Relaxed point defects in Ir2SbAsS2 (R3)

Each is one defect in a periodic cell, named by the atoms that it adds and removes. Nearby atoms may have rearranged, and its site needn't be the most stable one. Unless it was free, the lattice is the bulk crystal's, which may come from another functional.

As in place of one Ir atom (As17Ir31S32Sb16, charge +5, atomic moments summing to 0.8 μB), loosely relaxed in r2SCAN+rVV10:
96
Lattice="-8.3826 -4.8397 6.8461 0 9.6794 6.8461 -8.3826 4.8397 -6.8461" pbc="T T T"
Ir -8.309 2.411 -3.35
Ir -10.522 5.993 -3.346
Ir -6.3 6.114 -3.341
S -8.379 4.84 -2.932
As -10.479 2.385 -2.1
As -5.194 4.249 -2.096
As -9.464 7.889 -2.098
S -7.206 1.714 -1.34
S -11.674 5.375 -1.339
S -6.265 7.423 -1.33
Sb -8.38 4.838 -0.489
Ir -12.463 0.097 -0.036
Ir -4.069 0.086 -0.004
Ir -14.65 3.48 -0.004
Ir -6.252 3.498 -0.009
Ir -10.607 3.668 -0.006
Ir -2.223 3.662 -0.043
Ir -8.284 7.35 -0.008
Ir -10.451 10.752 -0.046
Ir -6.426 10.976 -0.003
S -12.566 2.429 0.584
S -4.199 2.417 0.583
S -8.38 9.672 0.58
Sb -6.297 -0.057 1.294
Sb -9.38 1.853 1.299
Sb -13.667 5.475 1.297
Sb -5.294 5.465 1.302
Sb -10.47 7.201 1.302
Sb -5.185 9.108 1.286
Sb -14.524 -0.068 1.375
Sb -1.051 1.983 1.39
Sb -9.579 12.613 1.382
S -11.472 -0.604 2.138
S -7.347 2.998 2.139
S -10.492 4.864 2.137
S -2.117 4.878 2.135
S -7.305 6.653 2.137
S -11.552 10.239 2.142
S -3.134 -0.606 2.158
S -15.712 3.008 2.152
S -6.283 12.107 2.166
As -12.556 2.425 2.98
As -4.2 2.426 2.978
As -8.382 9.664 2.974
Ir -8.383 4.84 3.397
Ir -8.323 -2.444 3.493
Ir -10.514 1.172 3.488
Ir -6.296 1.263 3.485
Ir -12.519 4.825 3.487
Ir -4.135 4.825 3.49
Ir -14.716 8.427 3.503
Ir -6.325 8.43 3.479
Ir -10.49 8.524 3.489
Ir -2.112 8.526 3.488
S -8.383 0.005 3.882
S -12.561 7.255 3.888
S -4.204 7.254 3.879
As -10.497 -2.436 4.7
As -5.177 -0.57 4.72
As -9.46 3.059 4.722
As -14.669 4.765 4.712
As -6.298 4.797 4.717
As -1.038 6.645 4.705
As -9.38 6.665 4.723
As -13.628 10.299 4.715
As -5.296 10.322 4.716
S -7.107 -2.973 5.416
S -15.781 7.619 5.408
S -2.253 9.853 5.411
S -11.67 0.532 5.497
S -6.283 2.59 5.491
S -11.379 4.141 5.493
S -3.013 4.13 5.491
S -7.479 7.782 5.485
S -10.454 9.848 5.49
Sb -8.382 0.02 6.322
Sb -4.213 7.244 6.323
Sb -12.544 7.255 6.327
Ir -12.577 2.417 6.674
Ir -4.189 2.414 6.681
Ir -8.382 9.68 6.678
Ir -8.288 2.52 6.829
Ir -10.43 5.913 6.833
Ir -6.426 6.073 6.833
S -8.381 4.832 7.413
Sb -10.477 2.373 8.124
Sb -5.196 4.253 8.126
Sb -9.472 7.883 8.126
S -7.31 1.808 8.97
S -11.535 5.418 8.968
S -6.302 7.278 8.969
As -8.386 4.835 9.797
Ir -8.389 -0.02 10.24
Ir -12.58 7.266 10.235
Ir -4.179 7.26 10.244
As -8.362 4.842 13.601

As in place of one Ir atom (As17Ir31S32Sb16, charge +3, atomic moments summing to 0.8 μB), loosely relaxed in r2SCAN+rVV10:
96
Lattice="-8.3826 -4.8397 6.8461 0 9.6794 6.8461 -8.3826 4.8397 -6.8461" pbc="T T T"
Ir -8.319 2.41 -3.351
Ir -10.52 6.003 -3.342
Ir -6.295 6.109 -3.337
S -8.379 4.84 -2.931
As -10.484 2.38 -2.105
As -5.191 4.248 -2.101
As -9.466 7.893 -2.101
S -7.203 1.716 -1.347
S -11.673 5.372 -1.339
S -6.269 7.424 -1.336
Sb -8.381 4.839 -0.49
Ir -12.461 0.09 -0.031
Ir -4.09 0.094 -0.015
Ir -14.637 3.493 -0.009
Ir -6.255 3.501 -0.011
Ir -10.602 3.664 -0.007
Ir -2.221 3.663 -0.036
Ir -8.288 7.35 -0.008
Ir -10.453 10.753 -0.041
Ir -6.421 10.948 -0.008
S -12.565 2.425 0.582
S -4.201 2.418 0.579
S -8.38 9.672 0.579
Sb -6.289 -0.054 1.293
Sb -9.377 1.849 1.297
Sb -13.668 5.474 1.299
Sb -5.296 5.465 1.299
Sb -10.47 7.2 1.298
Sb -5.187 9.105 1.29
Sb -14.535 -0.063 1.366
Sb -1.05 1.968 1.382
Sb -9.568 12.625 1.366
S -11.473 -0.606 2.138
S -15.719 3 2.145
S -7.346 2.997 2.139
S -10.493 4.864 2.139
S -2.119 4.879 2.136
S -7.305 6.653 2.137
S -11.551 10.239 2.141
S -3.122 -0.61 2.151
S -6.288 12.121 2.154
As -12.56 2.424 2.979
As -4.201 2.421 2.975
As -8.38 9.67 2.973
Ir -8.383 4.838 3.395
Ir -8.325 -2.444 3.482
Ir -10.512 1.173 3.487
Ir -6.297 1.261 3.486
Ir -12.522 4.824 3.488
Ir -4.14 4.822 3.486
Ir -14.715 8.432 3.49
Ir -6.325 8.432 3.48
Ir -10.486 8.52 3.485
Ir -2.111 8.525 3.477
S -8.383 0.001 3.884
S -12.566 7.258 3.888
S -4.198 7.255 3.879
As -10.494 -2.448 4.705
As -5.179 -0.578 4.722
As -9.46 3.057 4.723
As -14.676 4.775 4.717
As -6.299 4.799 4.719
As -9.383 6.664 4.722
As -1.031 6.654 4.707
As -13.64 10.305 4.719
As -5.287 10.321 4.718
S -7.129 -3.004 5.427
S -15.806 7.646 5.418
S -2.194 9.862 5.43
S -11.668 0.529 5.496
S -6.279 2.591 5.492
S -11.381 4.137 5.492
S -3.013 4.133 5.491
S -7.481 7.783 5.488
S -10.457 9.846 5.488
Sb -8.38 0.014 6.325
Sb -12.553 7.251 6.329
Sb -4.206 7.253 6.323
Ir -12.575 2.415 6.684
Ir -4.19 2.417 6.687
Ir -8.382 9.679 6.681
Ir -8.291 2.516 6.828
Ir -10.434 5.915 6.83
Ir -6.418 6.076 6.83
S -8.38 4.835 7.409
Sb -10.472 2.372 8.128
Sb -5.196 4.261 8.129
Sb -9.475 7.881 8.127
S -7.307 1.811 8.971
S -11.539 5.417 8.971
S -6.303 7.283 8.972
As -8.386 4.836 9.797
Ir -8.39 -0.015 10.237
Ir -12.578 7.266 10.237
Ir -4.182 7.257 10.242
As -8.362 4.841 13.652

As in place of one S atom (As17Ir32S31Sb16, charge +1), loosely relaxed in r2SCAN+rVV10:
96
Lattice="-8.3826 -4.8397 6.8461 0 9.6794 6.8461 -8.3826 4.8397 -6.8461" pbc="T T T"
Ir -8.326 2.417 -3.363
Ir -10.525 6.015 -3.359
Ir -6.311 6.107 -3.348
S -8.389 4.848 -2.948
As -10.477 2.41 -2.121
As -5.199 4.254 -2.121
As -9.467 7.898 -2.114
S -7.171 1.715 -1.358
S -11.689 5.371 -1.351
S -6.284 7.434 -1.344
Sb -8.38 4.844 -0.507
Ir -12.517 0.097 0.013
Ir -4.107 0.093 -0.034
Ir -14.641 3.5 -0.006
Ir -6.248 3.502 -0.015
Ir -10.609 3.687 -0.004
Ir -2.229 3.668 -0.017
Ir -8.285 7.358 -0.001
Ir -10.436 10.756 -0.003
Ir -6.411 10.921 -0.011
S -12.584 2.422 0.584
S -4.194 2.418 0.568
S -8.375 9.685 0.587
Sb -14.699 -0.056 1.317
Sb -6.25 -0.056 1.336
Sb -9.375 1.844 1.268
Sb -1.009 1.86 1.301
Sb -13.684 5.461 1.304
Sb -5.292 5.464 1.298
Sb -10.487 7.178 1.256
Sb -5.188 9.112 1.299
Sb -9.492 12.726 1.301
S -11.503 -0.609 2.137
S -3.121 -0.604 2.142
S -15.738 2.999 2.145
S -7.349 2.991 2.132
S -2.111 4.867 2.144
S -7.296 6.648 2.147
S -6.305 12.125 2.141
S -10.489 4.868 2.159
S -11.526 10.243 2.157
As -12.582 2.418 2.967
As -4.191 2.422 2.969
As -8.366 9.681 2.978
Ir -4.211 -2.399 3.401
Ir -8.382 4.828 3.401
Ir -8.333 -2.439 3.481
Ir -10.521 1.168 3.47
Ir -6.299 1.261 3.491
Ir -12.521 4.821 3.491
Ir -4.139 4.821 3.486
Ir -14.705 8.431 3.497
Ir -6.312 8.426 3.489
Ir -10.444 8.487 3.48
Ir -2.109 8.517 3.49
S -8.391 -0.001 3.896
S -12.555 7.252 3.896
S -4.186 7.253 3.896
As -10.489 -2.456 4.721
As -5.206 -0.589 4.739
As -9.469 3.048 4.722
As -14.677 4.805 4.734
As -6.29 4.789 4.729
As -9.366 6.649 4.741
As -1.003 6.668 4.734
As -13.676 10.326 4.736
As -5.264 10.317 4.707
S -7.212 -3.12 5.502
S -11.679 0.533 5.489
S -6.283 2.587 5.5
S -11.386 4.135 5.497
S -3.007 4.137 5.501
S -15.872 7.787 5.503
S -7.437 7.754 5.497
As -10.524 9.851 5.545
S -2.086 9.852 5.496
Sb -8.385 -0.004 6.339
Sb -4.178 7.249 6.34
Sb -12.57 7.259 6.344
Ir -8.328 9.65 6.645
Ir -12.577 2.419 6.695
Ir -4.205 2.412 6.691
Ir -8.297 2.508 6.83
Ir -10.433 5.922 6.838
Ir -6.398 6.07 6.842
S -8.374 4.831 7.426
Sb -10.467 2.363 8.141
Sb -9.478 7.892 8.128
Sb -5.182 4.264 8.161
S -7.307 1.812 8.991
S -11.537 5.417 8.987
S -6.311 7.278 8.979
As -8.379 4.835 9.818
Ir -12.571 7.267 10.241
Ir -8.385 -0.001 10.252
Ir -8.409 4.842 13.54

As in place of one S atom (As17Ir32S31Sb16, charge -1), loosely relaxed in r2SCAN+rVV10:
96
Lattice="-8.3826 -4.8397 6.8461 0 9.6794 6.8461 -8.3826 4.8397 -6.8461" pbc="T T T"
Ir -8.335 2.402 -3.374
Ir -10.519 6.017 -3.374
Ir -6.297 6.102 -3.371
S -8.384 4.839 -2.958
As -10.489 2.377 -2.132
As -5.191 4.25 -2.13
As -9.468 7.898 -2.13
S -7.195 1.72 -1.361
S -11.677 5.368 -1.359
S -6.276 7.431 -1.359
Sb -8.382 4.838 -0.516
Ir -12.501 0.1 -0.029
Ir -4.094 0.103 -0.028
Ir -14.629 3.491 -0.028
Ir -6.25 3.509 -0.024
Ir -2.22 3.643 -0.027
Ir -10.599 3.658 -0.022
Ir -8.299 7.349 -0.025
Ir -10.427 10.771 -0.028
Ir -6.425 10.922 -0.027
S -12.566 2.419 0.57
S -4.195 2.424 0.569
S -8.385 9.67 0.57
Sb -14.67 -0.051 1.285
Sb -6.276 -0.056 1.285
Sb -9.38 1.847 1.29
Sb -0.998 1.844 1.285
Sb -13.682 5.463 1.285
Sb -5.292 5.47 1.29
Sb -10.476 7.206 1.289
Sb -5.192 9.116 1.286
Sb -9.48 12.73 1.284
S -11.499 -0.606 2.123
S -3.112 -0.604 2.124
S -15.73 2.996 2.125
S -7.348 3.001 2.131
S -10.491 4.864 2.13
S -2.109 4.864 2.125
S -7.308 6.653 2.129
S -11.539 10.26 2.126
S -6.305 12.126 2.125
As -12.571 2.42 2.959
As -4.194 2.422 2.959
As -8.383 9.676 2.96
Ir -8.384 4.84 3.395
Ir -8.337 -2.432 3.481
Ir -10.52 1.174 3.474
Ir -6.297 1.266 3.476
Ir -12.522 4.82 3.473
Ir -4.14 4.821 3.474
Ir -14.704 8.435 3.482
Ir -6.33 8.434 3.474
Ir -10.488 8.524 3.477
Ir -2.108 8.516 3.483
S -8.382 -0.005 3.874
S -12.579 7.258 3.873
S -4.19 7.262 3.873
As -10.487 -2.461 4.709
As -5.197 -0.589 4.717
As -9.463 3.045 4.721
As -14.678 4.802 4.714
As -6.289 4.809 4.718
As -9.397 6.672 4.721
As -1.002 6.671 4.713
As -13.66 10.315 4.711
As -5.274 10.314 4.716
S -7.195 -3.121 5.478
S -11.673 0.523 5.489
S -6.281 2.589 5.488
S -11.387 4.144 5.487
S -3.003 4.144 5.487
S -15.869 7.786 5.481
S -7.482 7.785 5.488
S -10.473 9.849 5.489
S -2.085 9.851 5.479
Sb -8.382 -0.032 6.316
Sb -12.6 7.274 6.316
Sb -4.162 7.274 6.316
Ir -12.571 2.42 6.687
Ir -4.196 2.421 6.687
Ir -8.384 9.675 6.686
Ir -8.291 2.469 6.806
Ir -10.48 5.943 6.807
Ir -6.376 6.104 6.807
As -8.381 4.839 7.367
Sb -10.456 2.371 8.13
Sb -5.203 4.282 8.131
Sb -9.49 7.871 8.13
S -7.304 1.816 8.967
S -11.539 5.415 8.968
S -6.305 7.287 8.968
As -8.382 4.839 9.79
Ir -8.379 0 10.233
Ir -12.577 7.255 10.233
Ir -4.195 7.264 10.233
Ir -8.383 4.839 13.523

S in place of one Ir atom (As16Ir31S33Sb16, charge +1), loosely relaxed in r2SCAN+rVV10:
96
Lattice="-8.3826 -4.8397 6.8461 0 9.6794 6.8461 -8.3826 4.8397 -6.8461" pbc="T T T"
Ir -8.333 2.411 -3.373
Ir -10.52 6.015 -3.373
Ir -6.302 6.107 -3.373
S -8.386 4.843 -2.95
As -10.479 2.386 -2.137
As -5.204 4.264 -2.134
As -9.473 7.89 -2.136
S -7.194 1.726 -1.366
S -11.679 5.367 -1.363
S -6.282 7.439 -1.367
Sb -8.383 4.842 -0.5
Ir -12.488 0.101 -0.02
Ir -4.106 0.102 -0.02
Ir -14.631 3.503 -0.018
Ir -6.239 3.495 -0.041
Ir -10.622 3.66 -0.039
Ir -2.225 3.661 -0.018
Ir -8.293 7.373 -0.045
Ir -10.439 10.764 -0.018
Ir -6.418 10.922 -0.02
S -12.58 2.417 0.556
S -4.185 2.42 0.555
S -8.385 9.689 0.554
Sb -14.671 -0.051 1.288
Sb -6.284 -0.064 1.281
Sb -0.999 1.849 1.291
Sb -9.354 1.88 1.285
Sb -13.694 5.478 1.281
Sb -5.336 5.485 1.283
Sb -10.465 7.169 1.283
Sb -5.178 9.122 1.279
Sb -9.487 12.735 1.289
S -11.501 -0.58 2.135
S -3.116 -0.608 2.135
S -7.253 2.884 2.062
S -15.742 3.005 2.136
S -10.642 4.842 2.063
S -2.134 4.861 2.135
S -7.258 6.807 2.06
S -11.523 10.252 2.138
S -6.299 12.134 2.135
As -12.594 2.426 2.948
As -4.187 2.406 2.95
As -8.372 9.7 2.948
Ir -12.57 -2.397 3.394
Ir -8.33 -2.434 3.489
Ir -10.515 1.189 3.465
Ir -6.284 1.224 3.472
Ir -12.569 4.834 3.464
Ir -4.159 4.826 3.464
Ir -14.715 8.435 3.49
Ir -10.481 8.516 3.465
Ir -6.299 8.475 3.466
Ir -2.109 8.532 3.489
S -8.384 4.84 3.745
S -8.374 -0.003 3.892
S -12.585 7.256 3.89
S -4.195 7.276 3.892
As -10.486 -2.45 4.721
As -5.189 -0.603 4.724
As -14.698 4.806 4.719
As -1.013 6.674 4.724
As -13.658 10.314 4.724
As -5.266 10.336 4.722
As -9.543 2.965 4.834
As -6.183 4.781 4.833
As -9.427 6.785 4.835
S -7.192 -3.118 5.494
S -11.687 0.526 5.486
S -6.295 2.565 5.486
S -2.999 4.14 5.484
S -11.404 4.175 5.482
S -15.875 7.786 5.495
S -7.453 7.793 5.482
S -10.471 9.863 5.484
S -2.091 9.861 5.493
Sb -8.383 -0.013 6.339
Sb -12.589 7.271 6.338
Sb -4.178 7.271 6.339
Ir -12.57 2.425 6.675
Ir -4.202 2.427 6.679
Ir -8.387 9.673 6.677
Ir -8.31 2.506 6.851
Ir -10.444 5.947 6.852
Ir -6.399 6.077 6.852
S -8.385 4.843 7.453
Sb -10.497 2.363 8.16
Sb -5.177 4.26 8.162
Sb -9.483 7.913 8.162
S -7.323 1.818 8.988
S -11.536 5.435 8.986
S -6.296 7.279 8.986
As -8.384 4.844 9.832
Ir -8.406 0.003 10.24
Ir -4.184 7.248 10.241
Ir -8.387 4.842 13.525

S in place of one Ir atom (As16Ir31S33Sb16, charge +3), loosely relaxed in r2SCAN+rVV10:
96
Lattice="-8.3826 -4.8397 6.8461 0 9.6794 6.8461 -8.3826 4.8397 -6.8461" pbc="T T T"
Ir -8.338 2.41 -3.372
Ir -10.516 6.004 -3.372
Ir -6.31 6.101 -3.371
S -8.388 4.834 -2.955
As -10.487 2.379 -2.138
As -5.203 4.255 -2.142
As -9.466 7.884 -2.137
S -7.196 1.718 -1.377
S -11.685 5.363 -1.365
S -6.28 7.431 -1.37
Sb -8.393 4.833 -0.508
Ir -12.488 0.09 -0.016
Ir -4.103 0.1 -0.008
Ir -14.633 3.493 -0.013
Ir -6.241 3.48 -0.04
Ir -10.628 3.654 -0.037
Ir -2.227 3.663 -0.015
Ir -8.281 7.363 -0.038
Ir -10.441 10.75 -0.015
Ir -6.421 10.911 -0.013
S -12.584 2.407 0.559
S -4.177 2.421 0.558
S -8.392 9.684 0.553
Sb -14.675 -0.055 1.286
Sb -6.285 -0.081 1.286
Sb -0.997 1.846 1.288
Sb -9.37 1.864 1.276
Sb -13.693 5.474 1.286
Sb -5.315 5.468 1.29
Sb -10.461 7.164 1.287
Sb -5.176 9.117 1.285
Sb -9.488 12.725 1.286
S -7.235 2.841 2.025
S -7.23 6.816 2.04
S -11.503 -0.592 2.134
S -3.114 -0.61 2.134
S -15.739 3.002 2.138
S -10.643 4.835 2.065
S -2.12 4.858 2.137
S -11.523 10.248 2.143
S -6.304 12.13 2.133
As -12.596 2.411 2.949
As -4.172 2.414 2.952
As -8.381 9.693 2.95
Ir -0.017 4.839 3.401
Ir -8.328 -2.446 3.488
Ir -10.518 1.179 3.463
Ir -6.289 1.257 3.486
Ir -12.553 4.82 3.477
Ir -4.148 4.825 3.47
Ir -14.716 8.422 3.494
Ir -6.315 8.448 3.486
Ir -10.479 8.507 3.47
Ir -2.109 8.529 3.49
S -8.361 4.837 3.737
S -8.368 -0.014 3.891
S -12.589 7.243 3.895
S -4.193 7.279 3.897
As -10.488 -2.452 4.723
As -5.188 -0.612 4.728
As -14.697 4.799 4.723
As -1.015 6.669 4.728
As -13.659 10.304 4.728
As -5.261 10.337 4.722
As -9.545 2.94 4.837
As -6.159 4.779 4.837
As -9.434 6.794 4.837
S -7.191 -3.118 5.493
S -11.692 0.516 5.488
S -6.275 2.561 5.5
S -2.995 4.131 5.487
S -11.402 4.164 5.494
S -15.874 7.779 5.497
S -7.453 7.788 5.496
S -10.471 9.857 5.487
S -2.091 9.858 5.491
Sb -8.383 -0.019 6.343
Sb -12.591 7.262 6.341
Sb -4.173 7.269 6.345
Ir -12.562 2.416 6.67
Ir -4.195 2.424 6.686
Ir -8.388 9.666 6.675
Ir -8.295 2.51 6.85
Ir -10.439 5.923 6.845
Ir -6.4 6.075 6.857
S -8.379 4.835 7.46
Sb -10.484 2.357 8.164
Sb -5.177 4.257 8.172
Sb -9.485 7.9 8.162
S -7.324 1.807 8.991
S -11.535 5.43 8.986
S -6.288 7.271 8.994
As -8.38 4.833 9.839
Ir -4.188 7.245 10.239
Ir -12.569 7.272 10.234
Ir -8.389 4.837 13.521

S in place of one Ir atom (As16Ir31S33Sb16, charge -1), loosely relaxed in r2SCAN+rVV10:
96
Lattice="-8.3826 -4.8397 6.8461 0 9.6794 6.8461 -8.3826 4.8397 -6.8461" pbc="T T T"
Ir -8.334 2.405 -3.375
Ir -10.517 6.01 -3.376
Ir -6.295 6.099 -3.373
S -8.383 4.837 -2.947
As -10.484 2.389 -2.139
As -5.204 4.248 -2.134
As -9.46 7.884 -2.137
S -7.202 1.717 -1.364
S -11.673 5.369 -1.362
S -6.273 7.426 -1.364
Sb -8.38 4.838 -0.493
Ir -12.496 0.088 -0.031
Ir -4.107 0.097 -0.022
Ir -14.624 3.503 -0.021
Ir -6.242 3.485 -0.047
Ir -10.619 3.657 -0.045
Ir -2.218 3.651 -0.028
Ir -8.286 7.367 -0.047
Ir -10.439 10.777 -0.033
Ir -6.419 10.912 -0.019
S -12.574 2.413 0.555
S -4.187 2.414 0.557
S -8.387 9.682 0.556
Sb -14.668 -0.058 1.286
Sb -6.289 -0.059 1.283
Sb -0.996 1.845 1.288
Sb -9.36 1.882 1.312
Sb -13.669 5.47 1.286
Sb -5.335 5.463 1.312
Sb -10.451 7.171 1.314
Sb -5.188 9.105 1.286
Sb -9.486 12.732 1.288
S -11.512 -0.62 2.119
S -3.117 -0.609 2.131
S -7.256 2.899 2.064
S -15.731 2.993 2.132
S -10.619 4.83 2.066
S -2.095 4.855 2.118
S -7.272 6.78 2.065
S -11.543 10.277 2.115
S -6.301 12.125 2.132
As -12.583 2.413 2.955
As -4.182 2.408 2.96
As -8.383 9.692 2.956
Ir -8.335 -2.442 3.485
Ir -10.546 1.145 3.481
Ir -6.277 1.224 3.472
Ir -12.558 4.82 3.471
Ir -4.105 4.808 3.483
Ir -14.711 8.433 3.484
Ir -6.311 8.466 3.469
Ir -2.104 8.516 3.485
Ir -10.501 8.565 3.485
S -8.379 -0.013 3.884
S -12.585 7.26 3.881
S -4.188 7.268 3.88
S -8.387 4.832 4.032
As -10.49 -2.464 4.714
As -5.189 -0.598 4.723
As -14.681 4.796 4.722
As -0.999 6.664 4.712
As -13.659 10.315 4.714
As -5.277 10.317 4.723
As -9.518 2.903 4.81
As -6.139 4.811 4.807
As -9.496 6.785 4.804
S -7.192 -3.12 5.489
S -11.694 0.509 5.491
S -6.273 2.58 5.492
S -11.386 4.137 5.489
S -2.977 4.135 5.49
S -15.87 7.782 5.489
S -7.49 7.782 5.487
S -2.088 9.847 5.489
S -10.477 9.874 5.491
Sb -8.377 -0.02 6.332
Sb -12.589 7.259 6.332
Sb -4.185 7.267 6.33
Ir -12.577 2.406 6.691
Ir -4.178 2.42 6.688
Ir -8.395 9.682 6.689
Ir -8.299 2.486 6.859
Ir -10.459 5.939 6.862
Ir -6.391 6.078 6.857
S -8.386 4.834 7.406
Sb -10.484 2.348 8.151
Sb -5.175 4.26 8.151
Sb -9.489 7.9 8.153
S -7.301 1.813 8.987
S -11.54 5.408 8.99
S -6.31 7.283 8.985
As -8.383 4.837 9.805
Ir -8.38 -0.007 10.232
Ir -12.578 7.256 10.235
Ir -4.193 7.258 10.231
Ir -8.383 4.838 13.526

S in place of one Ir atom (As16Ir31S33Sb16, charge -3), loosely relaxed in r2SCAN+rVV10:
96
Lattice="-8.3826 -4.8397 6.8461 0 9.6794 6.8461 -8.3826 4.8397 -6.8461" pbc="T T T"
Ir -8.335 2.409 -3.375
Ir -10.518 6.008 -3.373
Ir -6.291 6.105 -3.374
S -8.382 4.84 -2.943
As -10.488 2.398 -2.132
As -5.194 4.257 -2.143
As -9.463 7.886 -2.132
S -7.208 1.714 -1.373
S -6.275 7.426 -1.359
S -11.667 5.375 -1.349
Sb -8.373 4.84 -0.488
Ir -6.23 3.476 -0.072
Ir -12.498 0.097 -0.031
Ir -4.111 0.092 -0.028
Ir -14.624 3.5 -0.014
Ir -2.21 3.649 -0.031
Ir -10.611 3.667 -0.028
Ir -8.285 7.369 -0.047
Ir -10.447 10.779 -0.046
Ir -6.421 10.916 -0.019
S -4.181 2.409 0.547
S -12.566 2.42 0.567
S -8.394 9.683 0.558
Sb -14.665 -0.054 1.288
Sb -6.302 -0.062 1.27
Sb -0.996 1.847 1.293
Sb -9.353 1.88 1.314
Sb -13.668 5.474 1.287
Sb -5.338 5.453 1.317
Sb -10.448 7.191 1.337
Sb -5.201 9.099 1.289
Sb -9.492 12.725 1.287
S -7.219 2.86 2.007
S -11.517 -0.618 2.122
S -3.121 -0.609 2.123
S -15.731 2.999 2.135
S -10.578 4.842 2.111
S -2.085 4.865 2.11
S -7.296 6.768 2.081
S -11.559 10.308 2.1
S -6.301 12.124 2.131
As -12.57 2.422 2.974
As -4.18 2.399 2.961
As -8.395 9.689 2.975
Ir -8.339 -2.437 3.484
Ir -10.524 1.15 3.491
Ir -6.267 1.215 3.467
Ir -12.563 4.831 3.469
Ir -4.101 4.782 3.479
Ir -14.708 8.444 3.489
Ir -6.324 8.46 3.465
Ir -2.107 8.521 3.487
Ir -10.521 8.605 3.505
S -8.378 -0.002 3.887
S -12.589 7.276 3.889
S -4.2 7.263 3.867
S -8.19 4.678 4.001
As -10.492 -2.461 4.707
As -5.189 -0.592 4.734
As -14.683 4.803 4.722
As -9.551 6.715 4.728
As -1.003 6.669 4.709
As -13.657 10.321 4.713
As -5.283 10.304 4.715
As -9.518 2.948 4.806
As -6.144 4.851 4.797
S -7.196 -3.119 5.489
S -11.681 0.51 5.488
S -6.257 2.573 5.499
S -2.988 4.131 5.489
S -11.447 4.16 5.516
S -15.871 7.785 5.488
S -7.534 7.756 5.466
S -2.087 9.84 5.492
S -10.488 9.882 5.492
Sb -8.37 -0.012 6.331
Sb -12.579 7.261 6.342
Sb -4.2 7.261 6.326
Ir -12.594 2.403 6.696
Ir -4.162 2.413 6.703
Ir -8.414 9.686 6.678
Ir -8.298 2.483 6.852
Ir -10.458 5.945 6.876
Ir -6.394 6.067 6.869
S -8.386 4.837 7.393
Sb -10.488 2.361 8.143
Sb -9.49 7.899 8.141
Sb -5.176 4.26 8.151
S -7.3 1.818 8.988
S -11.554 5.4 9.003
S -6.316 7.29 8.998
As -8.385 4.839 9.798
Ir -8.38 -0.005 10.237
Ir -12.581 7.252 10.239
Ir -4.201 7.275 10.239
Ir -8.386 4.836 13.536

S in place of one Ir atom (As16Ir31S33Sb16, charge +2, atomic moments summing to 0.8 μB), loosely relaxed in r2SCAN+rVV10:
96
Lattice="-8.3826 -4.8397 6.8461 0 9.6794 6.8461 -8.3826 4.8397 -6.8461" pbc="T T T"
Ir -8.324 2.41 -3.369
Ir -10.517 6.006 -3.373
Ir -6.302 6.099 -3.372
S -8.385 4.838 -2.952
As -10.476 2.381 -2.14
As -5.205 4.254 -2.135
As -9.471 7.885 -2.139
S -7.192 1.717 -1.366
S -11.68 5.361 -1.365
S -6.284 7.431 -1.369
Sb -8.386 4.834 -0.503
Ir -12.481 0.094 -0.016
Ir -4.102 0.097 -0.014
Ir -14.632 3.5 -0.017
Ir -6.241 3.486 -0.036
Ir -10.624 3.652 -0.04
Ir -2.228 3.657 -0.016
Ir -8.291 7.364 -0.043
Ir -10.437 10.756 -0.014
Ir -6.415 10.911 -0.019
S -12.583 2.411 0.557
S -4.183 2.415 0.558
S -8.385 9.683 0.554
Sb -14.666 -0.059 1.288
Sb -6.28 -0.076 1.287
Sb -0.999 1.844 1.291
Sb -9.364 1.869 1.283
Sb -13.692 5.474 1.285
Sb -5.325 5.474 1.285
Sb -10.467 7.164 1.285
Sb -5.175 9.113 1.283
Sb -9.484 12.726 1.294
S -7.245 2.861 2.046
S -7.244 6.808 2.047
S -11.501 -0.591 2.136
S -3.115 -0.614 2.135
S -15.738 2.996 2.135
S -10.641 4.835 2.063
S -2.13 4.855 2.136
S -11.522 10.247 2.142
S -6.295 12.125 2.132
As -12.596 2.42 2.948
As -4.18 2.403 2.952
As -8.373 9.696 2.95
Ir -8.321 -2.438 3.494
Ir -10.52 1.182 3.465
Ir -6.288 1.235 3.479
Ir -12.559 4.829 3.47
Ir -4.156 4.817 3.466
Ir -14.717 8.427 3.493
Ir -10.476 8.509 3.469
Ir -6.305 8.456 3.474
Ir -2.11 8.526 3.493
S -8.37 4.837 3.743
S -8.374 -0.007 3.893
S -12.586 7.25 3.892
S -4.194 7.27 3.896
As -10.482 -2.458 4.724
As -5.188 -0.61 4.725
As -14.699 4.798 4.718
As -1.012 6.665 4.725
As -13.657 10.304 4.729
As -5.263 10.33 4.722
As -9.546 2.949 4.835
As -6.171 4.778 4.838
As -9.43 6.788 4.84
S -7.189 -3.124 5.498
S -11.691 0.517 5.488
S -6.289 2.56 5.492
S -2.997 4.135 5.487
S -11.402 4.167 5.487
S -15.874 7.779 5.497
S -7.452 7.788 5.489
S -10.466 9.859 5.486
S -2.086 9.854 5.496
Sb -8.385 -0.02 6.341
Sb -12.587 7.266 6.339
Sb -4.175 7.265 6.344
Ir -12.566 2.419 6.67
Ir -4.201 2.421 6.677
Ir -8.385 9.664 6.681
Ir -8.306 2.503 6.849
Ir -10.442 5.93 6.851
Ir -6.401 6.074 6.857
S -8.382 4.834 7.458
Sb -10.493 2.356 8.163
Sb -5.174 4.255 8.166
Sb -9.482 7.9 8.166
S -7.323 1.811 8.988
S -11.536 5.429 8.988
S -6.288 7.27 8.992
As -8.384 4.839 9.838
Ir -8.402 -0.004 10.236
Ir -4.183 7.242 10.245
Ir -12.567 7.274 10.242
Ir -8.384 4.835 13.53
